Relaxed structures from a DFT study of Cu at the coincidence interface of Rh(111) with O-terminated α-quartz SiO2(0001)

They can include metastable forms and reference structures, such as a clean host or a free molecule. Learned potentials proposed many of the starting structures, and made any amorphous part.

A periodic cell (CuO48Rh91Si20), relaxed in r2SCAN with the first 25 atoms held:
160
Lattice="9.4058 2.3273 0 -6.7184 6.982 0 1.2485 0.1723 25.9086" pbc="T T T"
Si 6.759 2.801 22.11
Si -1.368 5.138 22.058
Si 3.538 5.823 22.062
Si 2.086 1.313 22.208
O 3.373 4.377 22.746
O -1.417 3.805 22.944
O 6.399 4.162 22.872
O -1.533 6.417 23.088
O -4.511 6.906 23.083
O 6.554 1.607 23.213
O 1.36 2.375 23.244
O 3.611 6.901 23.314
Rh -2.983 6.443 24.559
Rh 3.714 4.147 24.734
Rh -0.254 1.803 24.829
Rh 5.121 1.808 24.815
Rh 1.062 4.144 24.845
Rh 6.403 4.155 24.824
Rh -0.327 6.392 24.82
Rh 5.032 6.444 24.834
Rh 1.053 8.769 24.837
Rh 3.719 8.832 24.817
Rh 2.431 1.874 24.937
Rh -1.655 4.065 24.865
Rh 2.333 6.461 24.858
Rh 2.514 0.874 1.046
Rh 3.831 3.204 1.036
Rh 6.525 3.215 1.041
Rh -0.211 5.522 1.032
Rh 5.147 5.53 1.05
Rh 1.16 7.868 1.049
Rh -0.186 0.857 1.106
Rh -1.556 3.206 1.103
Rh 1.164 3.212 1.112
Rh -2.915 5.527 1.055
Rh 2.486 5.524 1.116
Rh -1.539 7.842 1.12
Rh 3.85 7.862 1.059
Rh 7.871 2.406 3.244
Rh -4.226 4.751 3.242
Rh -0.189 2.414 3.267
Rh 2.5 2.413 3.256
Rh 5.191 2.41 3.278
Rh -1.546 4.732 3.277
Rh 1.149 4.748 3.271
Rh 3.842 4.738 3.263
Rh 6.531 4.734 3.268
Rh -5.562 7.066 3.26
Rh -2.868 7.065 3.288
Rh -0.193 7.06 3.257
Rh 2.497 7.062 3.293
Rh 1.162 1.645 5.467
Rh 3.846 1.643 5.468
Rh 6.534 1.645 5.462
Rh -2.875 3.961 5.465
Rh -0.184 3.973 5.455
Rh 2.504 3.972 5.461
Rh 5.182 3.967 5.467
Rh 7.88 3.965 5.459
Rh -4.217 6.297 5.466
Rh -1.526 6.293 5.465
Rh 1.168 6.302 5.469
Rh 3.845 6.304 5.479
Rh 2.505 8.627 5.466
Rh -0.166 5.532 7.64
Rh 5.198 5.532 7.646
Rh -0.175 0.877 7.659
Rh 2.497 0.873 7.663
Rh -1.515 3.196 7.657
Rh 1.158 3.206 7.663
Rh 3.847 3.205 7.664
Rh 6.549 3.199 7.664
Rh -2.865 5.518 7.658
Rh 2.505 5.522 7.708
Rh -1.522 7.85 7.667
Rh 1.175 7.861 7.658
Rh 3.847 7.851 7.682
Rh 5.201 2.431 9.802
Rh -2.884 7.067 9.809
Rh -0.163 7.069 9.81
Rh 5.201 7.076 9.828
Rh -0.17 2.408 9.854
Rh 2.511 2.41 9.856
Rh 7.898 2.405 9.899
Rh -1.495 4.702 9.853
Rh 1.202 4.735 9.904
Rh 3.833 4.748 9.868
Rh 6.539 4.722 9.858
Rh -5.552 7.06 9.877
Rh 2.518 7.067 9.943
Rh 3.863 1.603 11.91
Rh -1.535 6.264 11.89
Cu 1.202 1.648 11.986
Rh 6.513 1.69 11.991
Rh -2.816 3.976 11.953
Rh -0.143 4.008 12.027
Rh 5.195 3.974 11.957
Rh 7.9 3.992 12.023
Rh 3.901 6.36 12.036
Rh 2.535 8.668 12.046
Rh -4.181 6.33 12.079
Rh 1.122 6.405 12.068
Rh 2.511 4.002 12.22
O 5.447 6.01 13.624
O 5.098 1.414 13.721
O 3.95 3.703 13.731
O 1.139 4.059 13.782
O 7.974 4.068 13.979
O 2.718 8.772 13.991
O 0.4 6.589 14.124
O -3.699 6.238 14.265
Rh -1.647 6.522 14.331
Si 4.441 2.553 14.755
Si 8.925 3.076 14.831
Si -3.627 4.698 14.831
Si 1.164 5.331 14.823
O -2.012 4.7 15.321
O 2.626 5.835 15.276
O 0.775 1.604 15.419
O 3.356 1.788 15.665
O 5.595 3.144 15.697
O 8.122 2.518 16.13
O 4.99 6.527 16.133
O 0.415 4.869 16.188
Si 1.975 1.503 16.475
Si 3.507 6.075 16.608
Si -1.082 4.617 16.706
Si 6.658 2.558 16.769
O -4.798 7.046 17.224
O -0.525 8.049 17.177
O -1.272 3.157 17.319
O 3.508 4.705 17.453
O 1.882 2.621 17.635
O 3.005 7.273 17.566
O -1.494 5.753 17.784
O 6.63 3.487 18.085
Si 3.755 8.507 18.307
Si -0.965 7.15 18.445
Si 2.603 3.804 18.451
Si 7.312 4.859 18.573
O 9.294 2.362 19.025
O 6.175 5.899 18.988
O 1.43 4.656 19.147
O -2.159 7.853 19.273
O 0.297 6.949 19.433
O 4.76 8.002 19.461
O 3.579 3.264 19.603
O -1.088 2.295 19.814
Si 1.057 5.775 20.245
Si 5.684 6.888 20.158
Si 4.369 2.081 20.346
Si 9.108 3.302 20.325
O 5.813 2.596 20.819
O 1.174 1.294 20.88
O -2.481 5.276 20.895
O 2.364 6.29 21.032
O 4.899 5.997 21.23
O 0.075 5.174 21.356
O 8.276 2.652 21.544
O 3.571 1.619 21.669

A periodic cell (CuO48Rh91Si20), relaxed in r2SCAN with the first 25 atoms held:
160
Lattice="9.4058 2.3273 0 -6.7184 6.982 0 1.2485 0.1723 25.9086" pbc="T T T"
Si 6.759 2.801 22.11
Si -1.368 5.138 22.058
Si 3.538 5.823 22.062
Si 2.086 1.313 22.208
O 3.373 4.377 22.746
O -1.417 3.805 22.944
O 6.399 4.162 22.872
O -1.533 6.417 23.088
O -4.511 6.906 23.083
O 6.554 1.607 23.213
O 1.36 2.375 23.244
O 3.611 6.901 23.314
Rh -2.983 6.443 24.559
Rh 3.714 4.147 24.734
Rh -0.254 1.803 24.829
Rh 5.121 1.808 24.815
Rh 1.062 4.144 24.845
Rh 6.403 4.155 24.824
Rh -0.327 6.392 24.82
Rh 5.032 6.444 24.834
Rh 1.053 8.769 24.837
Rh 3.719 8.832 24.817
Rh 2.431 1.874 24.937
Rh -1.655 4.065 24.865
Rh 2.333 6.461 24.858
Rh 2.508 0.87 1.048
Rh 3.825 3.201 1.037
Rh 6.519 3.21 1.041
Rh -0.218 5.517 1.034
Rh 5.142 5.527 1.05
Rh -0.193 0.853 1.107
Rh -1.562 3.199 1.106
Rh 1.155 3.205 1.116
Rh -2.92 5.523 1.057
Rh 2.478 5.518 1.113
Rh -1.547 7.836 1.118
Rh 1.154 7.864 1.051
Rh 3.844 7.857 1.063
Rh 7.858 2.398 3.246
Rh -4.239 4.743 3.244
Rh -0.203 2.406 3.273
Rh 2.487 2.405 3.262
Rh 5.178 2.4 3.277
Rh -1.559 4.723 3.287
Rh 1.136 4.74 3.273
Rh 3.828 4.726 3.258
Rh 6.515 4.724 3.271
Rh -0.206 7.049 3.261
Rh -5.575 7.058 3.263
Rh -2.881 7.057 3.294
Rh 2.482 7.054 3.293
Rh 1.144 1.631 5.471
Rh 3.822 1.63 5.477
Rh 6.514 1.632 5.46
Rh -2.899 3.952 5.462
Rh -0.213 3.955 5.474
Rh 2.48 3.954 5.465
Rh 5.165 3.955 5.465
Rh 7.861 3.951 5.461
Rh -4.238 6.284 5.473
Rh -1.547 6.287 5.474
Rh 1.154 6.283 5.477
Rh 3.827 6.283 5.469
Rh 2.488 8.613 5.469
Rh -0.189 5.516 7.644
Rh 5.169 5.51 7.644
Rh -0.204 0.857 7.658
Rh 2.471 0.859 7.68
Rh -1.542 3.172 7.676
Rh 1.135 3.191 7.678
Rh 3.819 3.191 7.677
Rh 6.514 3.176 7.669
Rh -2.887 5.498 7.666
Rh 2.48 5.503 7.696
Rh -1.547 7.831 7.662
Rh 1.149 7.841 7.657
Rh 3.82 7.832 7.688
Rh 5.157 2.42 9.814
Rh 6.5 4.708 9.839
Rh 5.175 7.042 9.826
Rh -2.899 7.05 9.815
Rh -0.193 7.062 9.81
Rh -0.201 2.39 9.875
Rh 2.47 2.394 9.916
Rh 7.843 2.395 9.891
Rh -1.52 4.692 9.852
Rh 1.17 4.733 9.911
Rh 3.807 4.718 9.905
Rh -5.573 7.04 9.859
Rh 2.491 7.049 9.948
Rh 3.822 1.598 11.932
Rh -2.85 3.962 11.938
Rh -1.552 6.25 11.893
Rh 6.468 1.696 11.984
Rh -0.188 3.978 12.042
Cu 5.175 3.986 12.043
Rh 7.83 3.986 12.013
Rh 3.878 6.345 12.032
Rh 2.47 8.618 12.039
Rh 1.147 1.541 12.055
Rh -4.183 6.279 12.07
Rh 1.092 6.409 12.073
Rh 2.438 4.027 12.169
O 5.443 5.971 13.628
O 5.067 1.402 13.712
O 9.815 2.521 13.736
O 3.925 3.673 13.651
O 1.141 4.08 13.803
O 7.894 4.324 13.977
O 0.407 6.614 14.13
O -3.681 6.197 14.253
Rh -1.644 6.516 14.334
Si 4.376 2.559 14.715
Si 8.914 3.389 14.796
Si -3.595 4.659 14.823
Si 1.178 5.357 14.827
O -1.983 4.696 15.327
O 2.651 5.867 15.257
O 3.24 1.824 15.597
O 0.612 1.87 15.661
O 5.525 3.122 15.685
O 8.082 2.464 15.853
O 5.019 6.518 16.137
O 0.442 4.932 16.213
Si 1.932 1.578 16.528
Si 3.527 6.082 16.598
Si 6.686 2.544 16.655
Si -1.059 4.668 16.719
O -0.45 8.045 17.142
O -4.851 7.071 17.169
O -1.227 3.222 17.357
O 3.518 4.716 17.446
O 3.009 7.28 17.544
O 1.975 2.602 17.764
O -1.506 5.808 17.779
O 6.745 3.483 17.963
Si 3.766 8.51 18.283
Si -0.956 7.204 18.428
Si 2.638 3.859 18.501
Si 7.342 4.854 18.553
O 9.306 2.34 19.03
O 6.167 5.84 18.993
O 1.439 4.717 19.138
O -2.161 7.954 19.205
O 4.808 7.997 19.4
O 0.267 6.986 19.462
O 3.612 3.378 19.682
O -1.086 2.269 19.81
Si 5.696 6.874 20.137
Si 4.371 2.125 20.344
Si 9.111 3.283 20.328
Si 1.048 5.811 20.256
O 5.829 2.599 20.811
O 1.176 1.285 20.88
O -2.468 5.263 20.875
O 2.358 6.312 21.046
O 4.89 6.019 21.221
O 0.078 5.18 21.361
O 3.569 1.615 21.649
O 8.28 2.642 21.551

A periodic cell (CuO48Rh91Si20), relaxed in r2SCAN with the first 25 atoms held:
160
Lattice="9.4058 2.3273 0 -6.7184 6.982 0 1.2485 0.1723 25.9086" pbc="T T T"
Si 6.759 2.801 22.11
Si -1.368 5.138 22.058
Si 3.538 5.823 22.062
Si 2.086 1.313 22.208
O 3.373 4.377 22.746
O -1.417 3.805 22.944
O 6.399 4.162 22.872
O -1.533 6.417 23.088
O -4.511 6.906 23.083
O 6.554 1.607 23.213
O 1.36 2.375 23.244
O 3.611 6.901 23.314
Rh -2.983 6.443 24.559
Rh 3.714 4.147 24.734
Rh -0.254 1.803 24.829
Rh 5.121 1.808 24.815
Rh 1.062 4.144 24.845
Rh 6.403 4.155 24.824
Rh -0.327 6.392 24.82
Rh 5.032 6.444 24.834
Rh 1.053 8.769 24.837
Rh 3.719 8.832 24.817
Rh 2.431 1.874 24.937
Rh -1.655 4.065 24.865
Rh 2.333 6.461 24.858
Rh 2.507 0.87 1.048
Rh 3.825 3.201 1.038
Rh 6.52 3.209 1.039
Rh -0.218 5.516 1.032
Rh 1.153 7.864 1.049
Rh -0.193 0.853 1.109
Rh -1.562 3.2 1.11
Rh 1.156 3.206 1.115
Rh -2.923 5.524 1.054
Rh 2.478 5.518 1.115
Rh 5.142 5.526 1.05
Rh -1.547 7.836 1.12
Rh 3.842 7.857 1.064
Rh 7.856 2.397 3.246
Rh -4.239 4.743 3.245
Rh -0.205 2.405 3.277
Rh 2.486 2.403 3.263
Rh 5.177 2.4 3.277
Rh -1.56 4.723 3.283
Rh 1.135 4.739 3.276
Rh 3.828 4.727 3.258
Rh 6.517 4.725 3.272
Rh -5.576 7.057 3.263
Rh -2.881 7.057 3.293
Rh -0.208 7.051 3.256
Rh 2.481 7.054 3.292
Rh 1.143 1.63 5.468
Rh 3.824 1.629 5.482
Rh 6.512 1.63 5.464
Rh 7.854 3.949 5.469
Rh -2.897 3.958 5.47
Rh -0.195 3.955 5.472
Rh 2.485 3.956 5.466
Rh 5.166 3.957 5.459
Rh -4.239 6.285 5.471
Rh -1.546 6.28 5.468
Rh 1.148 6.289 5.47
Rh 3.825 6.282 5.472
Rh 2.486 8.611 5.469
Rh -0.192 5.519 7.642
Rh 5.17 5.513 7.644
Rh -0.202 0.855 7.657
Rh 2.474 0.857 7.681
Rh -1.533 3.175 7.659
Rh 1.134 3.186 7.687
Rh 3.82 3.182 7.67
Rh 6.523 3.181 7.667
Rh -2.886 5.496 7.664
Rh 2.478 5.5 7.7
Rh -1.55 7.838 7.675
Rh 1.147 7.84 7.661
Rh 3.818 7.836 7.687
Rh 5.141 2.406 9.828
Rh 6.49 4.704 9.844
Rh -2.899 7.053 9.825
Rh -0.21 7.056 9.818
Rh 5.169 7.058 9.825
Rh -0.213 2.379 9.87
Rh 2.462 2.4 9.906
Rh 7.836 2.382 9.897
Rh -1.523 4.678 9.851
Rh 1.162 4.734 9.914
Rh 3.789 4.721 9.861
Rh -5.57 7.045 9.864
Rh 2.485 7.051 9.946
Rh -2.867 3.962 11.939
Rh 5.162 3.966 11.946
Rh -1.553 6.224 11.89
Rh 1.128 1.546 12.034
Cu 3.786 1.589 11.965
Rh 6.445 1.663 11.993
Rh -0.178 3.962 12.037
Rh 7.814 3.994 12.023
Rh 3.861 6.343 12.043
Rh 2.461 8.616 12.043
Rh -4.205 6.296 12.06
Rh 1.081 6.399 12.072
Rh 2.46 4.017 12.19
O 5.434 5.992 13.638
O 5.087 1.408 13.703
O 9.808 2.511 13.738
O 3.925 3.668 13.67
O 1.144 4.078 13.8
O 7.902 4.331 13.988
O 0.409 6.609 14.126
O -3.678 6.215 14.244
Rh -1.642 6.52 14.321
Si 4.401 2.532 14.714
Si 8.918 3.386 14.8
Si -3.598 4.682 14.828
Si 1.179 5.355 14.827
O -1.987 4.708 15.328
O 2.651 5.865 15.259
O 3.253 1.813 15.592
O 0.624 1.866 15.657
O 5.529 3.127 15.692
O 8.086 2.467 15.861
O 5.013 6.542 16.141
O 0.44 4.929 16.21
Si 1.942 1.576 16.524
Si 3.525 6.091 16.6
Si 6.689 2.547 16.661
Si -1.061 4.671 16.718
O -0.448 8.047 17.145
O -4.845 7.073 17.175
O -1.23 3.223 17.353
O 3.526 4.728 17.453
O 3.001 7.288 17.544
O 1.986 2.609 17.753
O -1.502 5.808 17.781
O 6.747 3.484 17.971
Si 3.764 8.514 18.284
Si -0.954 7.205 18.43
Si 2.644 3.863 18.499
Si 7.343 4.858 18.554
O 9.306 2.347 19.03
O 6.169 5.846 18.993
O 1.441 4.717 19.136
O -2.161 7.953 19.207
O 4.802 7.996 19.403
O 0.269 6.987 19.464
O 3.613 3.379 19.683
O -1.083 2.277 19.811
Si 5.694 6.876 20.138
Si 4.371 2.125 20.345
Si 9.111 3.288 20.329
Si 1.048 5.81 20.256
O 5.829 2.598 20.812
O 1.176 1.287 20.88
O -2.471 5.265 20.878
O 2.357 6.311 21.048
O 4.89 6.017 21.22
O 0.077 5.178 21.358
O 3.57 1.615 21.65
O 8.28 2.646 21.551

A periodic cell (CuO48Rh91Si20), relaxed in r2SCAN with the first 25 atoms held:
160
Lattice="9.4058 2.3273 0 -6.7184 6.982 0 1.2485 0.1723 25.9086" pbc="T T T"
Si 6.759 2.801 22.11
Si -1.368 5.138 22.058
Si 3.538 5.823 22.062
Si 2.086 1.313 22.208
O 3.373 4.377 22.746
O -1.417 3.805 22.944
O 6.399 4.162 22.872
O -1.533 6.417 23.088
O -4.511 6.906 23.083
O 6.554 1.607 23.213
O 1.36 2.375 23.244
O 3.611 6.901 23.314
Rh -2.983 6.443 24.559
Rh 3.714 4.147 24.734
Rh -0.254 1.803 24.829
Rh 5.121 1.808 24.815
Rh 1.062 4.144 24.845
Rh 6.403 4.155 24.824
Rh -0.327 6.392 24.82
Rh 5.032 6.444 24.834
Rh 1.053 8.769 24.837
Rh 3.719 8.832 24.817
Rh 2.431 1.874 24.937
Rh -1.655 4.065 24.865
Rh 2.333 6.461 24.858
Rh 2.507 0.87 1.048
Rh 3.822 3.201 1.035
Rh 6.519 3.21 1.041
Rh -0.22 5.518 1.032
Rh 5.141 5.527 1.049
Rh 1.154 7.866 1.048
Rh -0.193 0.853 1.106
Rh -1.563 3.2 1.107
Rh 1.154 3.207 1.114
Rh -2.922 5.523 1.053
Rh 2.477 5.52 1.114
Rh -1.547 7.836 1.121
Rh 3.843 7.857 1.063
Rh 7.856 2.397 3.247
Rh -4.241 4.745 3.243
Rh -0.204 2.405 3.269
Rh 2.486 2.404 3.26
Rh 5.176 2.401 3.275
Rh -1.561 4.724 3.279
Rh 1.134 4.74 3.272
Rh 3.827 4.728 3.256
Rh 6.514 4.724 3.269
Rh -5.577 7.058 3.262
Rh -2.881 7.059 3.293
Rh -0.211 7.052 3.261
Rh 2.479 7.054 3.292
Rh 1.14 1.632 5.467
Rh 3.823 1.634 5.48
Rh 6.517 1.629 5.474
Rh -2.903 3.951 5.46
Rh -0.207 3.959 5.46
Rh 2.479 3.955 5.461
Rh 5.166 3.955 5.457
Rh 7.858 3.954 5.461
Rh -4.241 6.286 5.468
Rh -1.553 6.278 5.475
Rh 1.145 6.289 5.466
Rh 3.823 6.283 5.471
Rh 2.485 8.614 5.467
Rh -0.191 5.517 7.639
Rh 5.165 5.517 7.645
Rh -0.208 0.86 7.659
Rh 2.463 0.858 7.678
Rh -1.54 3.178 7.661
Rh 1.128 3.191 7.676
Rh 3.812 3.183 7.659
Rh 6.514 3.183 7.669
Rh -2.888 5.502 7.655
Rh 2.477 5.498 7.694
Rh -1.552 7.839 7.669
Rh 1.149 7.839 7.667
Rh 3.819 7.832 7.684
Rh 5.148 2.421 9.807
Rh -1.53 4.689 9.848
Rh 6.48 4.715 9.847
Rh -2.91 7.044 9.81
Rh 5.16 7.049 9.839
Rh -0.21 7.056 9.811
Rh -0.212 2.391 9.87
Rh 2.454 2.401 9.917
Rh 7.838 2.396 9.891
Rh 1.164 4.745 9.909
Rh 3.787 4.744 9.855
Rh -5.58 7.031 9.86
Rh 2.477 7.06 9.916
Rh 3.825 1.592 11.926
Rh -2.868 3.952 11.933
Rh -1.57 6.247 11.899
Rh 1.141 1.538 12.046
Rh 6.474 1.681 11.992
Rh -0.183 3.987 12.035
Rh 5.139 3.977 11.958
Rh 7.81 3.999 12.026
Rh 2.475 8.622 12.022
Rh -4.202 6.281 12.062
Cu 3.81 6.333 12.099
Rh 1.073 6.399 12.056
Rh 2.448 4.014 12.223
O 5.458 5.988 13.628
O 5.025 1.418 13.718
O 9.814 2.527 13.725
O 3.906 3.725 13.725
O 1.111 4.101 13.809
O 7.894 4.329 13.991
O 0.391 6.638 14.125
O -3.693 6.206 14.263
Rh -1.665 6.531 14.338
Si 4.371 2.565 14.747
Si 8.919 3.388 14.795
Si -3.597 4.664 14.825
Si 1.161 5.387 14.828
O 2.637 5.896 15.25
O -1.985 4.716 15.337
O 3.24 1.837 15.632
O 0.616 1.87 15.661
O 5.541 3.116 15.693
O 8.096 2.455 15.853
O 5.013 6.516 16.137
O 0.437 4.957 16.219
Si 1.922 1.579 16.546
Si 3.519 6.083 16.592
Si 6.704 2.539 16.661
Si -1.061 4.683 16.727
O -4.858 7.068 17.176
O -0.436 8.043 17.151
O -1.222 3.234 17.36
O 3.499 4.704 17.422
O 3.008 7.27 17.556
O 1.952 2.598 17.787
O -1.51 5.816 17.793
O 6.763 3.484 17.964
Si 3.762 8.504 18.29
Si -0.957 7.212 18.438
Si 2.628 3.863 18.5
Si 7.35 4.859 18.554
O 9.302 2.334 19.036
O 6.168 5.838 18.995
O 1.437 4.733 19.134
O -2.165 7.969 19.202
O 4.808 7.996 19.405
O 0.259 6.997 19.48
O 3.61 3.392 19.68
O -1.078 2.273 19.811
Si 5.697 6.872 20.139
Si 4.367 2.138 20.344
Si 9.111 3.283 20.33
Si 1.046 5.818 20.261
O 5.826 2.606 20.811
O 1.176 1.281 20.881
O -2.467 5.263 20.875
O 2.357 6.316 21.05
O 4.891 6.017 21.222
O 0.08 5.178 21.364
O 3.567 1.622 21.647
O 8.279 2.643 21.552

A periodic cell (CuO48Rh91Si20), relaxed in r2SCAN with the first 25 atoms held:
160
Lattice="9.4058 2.3273 0 -6.7184 6.982 0 1.2485 0.1723 25.9086" pbc="T T T"
Si 6.759 2.801 22.11
Si -1.368 5.138 22.058
Si 3.538 5.823 22.062
Si 2.086 1.313 22.208
O 3.373 4.377 22.746
O -1.417 3.805 22.944
O 6.399 4.162 22.872
O -1.533 6.417 23.088
O -4.511 6.906 23.083
O 6.554 1.607 23.213
O 1.36 2.375 23.244
O 3.611 6.901 23.314
Rh -2.983 6.443 24.559
Rh 3.714 4.147 24.734
Rh -0.254 1.803 24.829
Rh 5.121 1.808 24.815
Rh 1.062 4.144 24.845
Rh 6.403 4.155 24.824
Rh -0.327 6.392 24.82
Rh 5.032 6.444 24.834
Rh 1.053 8.769 24.837
Rh 3.719 8.832 24.817
Rh 2.431 1.874 24.937
Rh -1.655 4.065 24.865
Rh 2.333 6.461 24.858
Rh 2.507 0.868 1.048
Rh 3.824 3.2 1.037
Rh 6.519 3.211 1.041
Rh -0.219 5.517 1.032
Rh 1.153 7.865 1.05
Rh -0.194 0.852 1.105
Rh -1.564 3.201 1.106
Rh 1.155 3.205 1.115
Rh -2.922 5.524 1.054
Rh 2.477 5.518 1.113
Rh 5.14 5.527 1.051
Rh -1.548 7.835 1.12
Rh 3.842 7.856 1.067
Rh 7.857 2.398 3.245
Rh -4.242 4.743 3.25
Rh -0.203 2.405 3.27
Rh 2.485 2.403 3.262
Rh 5.176 2.4 3.275
Rh -1.561 4.722 3.28
Rh 1.134 4.74 3.273
Rh 3.826 4.728 3.257
Rh 6.515 4.723 3.27
Rh -5.578 7.058 3.262
Rh -2.884 7.055 3.295
Rh -0.209 7.051 3.256
Rh 2.481 7.056 3.294
Rh 1.144 1.631 5.471
Rh 3.823 1.629 5.477
Rh 6.511 1.632 5.462
Rh -2.902 3.951 5.46
Rh -0.204 3.958 5.466
Rh 2.48 3.954 5.465
Rh 5.165 3.955 5.459
Rh 7.859 3.952 5.458
Rh -4.234 6.281 5.483
Rh -1.547 6.281 5.466
Rh 1.146 6.291 5.464
Rh 3.817 6.28 5.479
Rh 2.487 8.618 5.474
Rh -0.19 5.514 7.638
Rh 5.169 5.512 7.64
Rh -0.209 0.857 7.658
Rh 2.466 0.862 7.681
Rh -1.535 3.175 7.658
Rh 1.128 3.193 7.689
Rh 3.814 3.187 7.665
Rh 6.518 3.179 7.669
Rh -2.885 5.497 7.669
Rh 2.475 5.501 7.694
Rh -1.546 7.835 7.668
Rh 1.146 7.838 7.659
Rh 3.813 7.836 7.687
Rh 5.153 2.415 9.804
Rh -1.531 4.695 9.841
Rh 6.496 4.713 9.845
Rh -2.904 7.046 9.808
Rh -0.198 7.041 9.814
Rh 5.157 7.054 9.817
Rh -0.214 2.401 9.879
Rh 2.442 2.391 9.923
Rh 7.843 2.393 9.89
Rh 3.779 4.725 9.861
Rh -5.58 7.041 9.859
Rh 2.478 7.046 9.945
Rh 1.143 4.716 9.953
Rh 3.831 1.584 11.929
Rh -2.89 3.963 11.92
Rh -1.546 6.244 11.89
Rh 6.478 1.682 11.996
Rh 5.154 3.966 11.959
Rh 7.814 4.018 12.015
Rh 3.854 6.336 12.041
Rh 2.464 8.616 12.036
Rh 1.142 1.53 12.051
Cu -0.205 3.966 12.147
Rh -4.182 6.275 12.07
Rh 1.097 6.405 12.074
Rh 2.475 3.981 12.177
O 5.438 6.002 13.637
O 5.039 1.412 13.721
O 9.819 2.553 13.716
O 3.91 3.712 13.726
O 1.127 4.108 13.763
O 7.92 4.37 13.98
O 0.395 6.626 14.127
O -3.689 6.217 14.269
Rh -1.654 6.525 14.335
Si 4.381 2.559 14.749
Si 8.928 3.417 14.79
Si -3.601 4.679 14.838
Si 1.176 5.362 14.806
O 2.641 5.893 15.249
O -1.988 4.707 15.332
O 3.258 1.826 15.642
O 0.635 1.885 15.657
O 5.55 3.12 15.692
O 8.104 2.481 15.844
O 5.01 6.527 16.146
O 0.446 4.926 16.194
Si 1.932 1.578 16.548
Si 3.514 6.085 16.593
Si 6.714 2.547 16.658
Si -1.05 4.676 16.715
O -0.415 8.048 17.146
O -4.863 7.066 17.174
O -1.219 3.233 17.359
O 3.501 4.706 17.425
O 3 7.271 17.557
O 1.961 2.594 17.791
O -1.49 5.818 17.775
O 6.766 3.488 17.965
Si 3.758 8.504 18.29
Si -0.945 7.214 18.428
Si 2.634 3.862 18.502
Si 7.352 4.862 18.554
O 9.3 2.337 19.036
O 6.171 5.843 18.993
O 1.439 4.729 19.136
O -2.156 7.969 19.192
O 4.805 7.996 19.404
O 0.265 6.995 19.476
O 3.616 3.392 19.68
O -1.079 2.277 19.814
Si 5.696 6.874 20.139
Si 4.371 2.133 20.339
Si 9.111 3.285 20.331
Si 1.047 5.816 20.261
O 5.829 2.601 20.811
O 1.176 1.283 20.881
O -2.468 5.264 20.876
O 2.357 6.315 21.05
O 4.891 6.017 21.221
O 0.079 5.178 21.362
O 3.567 1.616 21.641
O 8.28 2.645 21.553
